Relaxed structures from a DFT study of a free-standing 0.4 nm thick (111) film of ZrN (Fm-3m); 3 atomic layers, both faces Zr-terminated

They can include metastable forms, forms that only their symmetry keeps from distorting, and reference structures, such as a clean host or a free molecule. Many lattices were held, and may come from another functional.

A film (1 N and 2 Zr atoms), relaxed in PBEsol:
3
Lattice="3.2402 0 0 1.6201 2.8061 0 0 0 17.6" pbc="T T F"
Zr 1.62 0.935 7.582
N 3.24 1.871 8.8
Zr 0 0 10.018

A film (1 N and 2 Zr atoms), relaxed in r2SCAN:
3
Lattice="3.2402 0 0 1.6201 2.8061 0 0 0 17.6" pbc="T T F"
Zr 1.62 0.935 7.555
N 3.24 1.871 8.8
Zr 0 0 10.045

A film (1 N and 2 Zr atoms, net moment 1.2 μB), relaxed in r2SCAN:
3
Lattice="3.2402 0 0 1.6201 2.8061 0 0 0 17.6" pbc="T T F"
Zr 1.62 0.935 7.559
N 3.24 1.871 8.8
Zr 0 0 10.041
